Relaxed surfaces of Y (P63/mmc)

Miller indices refer to the conventional cell with roughly a = 3.7 Å, c = 5.8 Å. A slab's termination, or an adsorbate's site, needn't be the most stable one. Unless it was free, the lattice is the bulk crystal's, which may come from another functional.

A (0001) slab with O added as an adsorbate (OY12, net moment 5.5 μB), relaxed in RPBE with the first 6 atoms held:
13
Lattice="0 6.3736 0 -5.5197 3.1868 0 0 0 24.0665" pbc="T T F"
Y -1.84 1.062 6.489
Y -3.68 4.249 6.489
Y 0 4.249 6.489
Y -3.68 2.125 9.287
Y 0 2.125 9.287
Y -1.84 5.311 9.287
Y -3.681 4.249 12.132
Y -1.84 1.062 12.313
Y 0 4.249 12.313
Y -3.677 2.184 15.144
Y -5.467 5.284 15.144
Y -1.887 5.284 15.14
O -3.676 4.251 15.77

A (0001) slab with O added as an adsorbate (OY12, net moment 5.9 μB), relaxed in RPBE with the first 6 atoms held:
13
Lattice="0 6.3736 0 -5.5197 3.1868 0 0 0 24.0665" pbc="T T F"
Y -1.84 1.062 6.489
Y -3.68 4.249 6.489
Y 0 4.249 6.489
Y -3.68 2.125 9.287
Y 0 2.125 9.287
Y -1.84 5.311 9.287
Y -1.814 1.077 12.238
Y -3.679 4.221 12.237
Y -0.024 4.264 12.237
Y -5.415 5.372 15.181
Y -1.946 5.372 15.183
Y -3.681 8.376 15.183
O -3.681 6.373 16.016
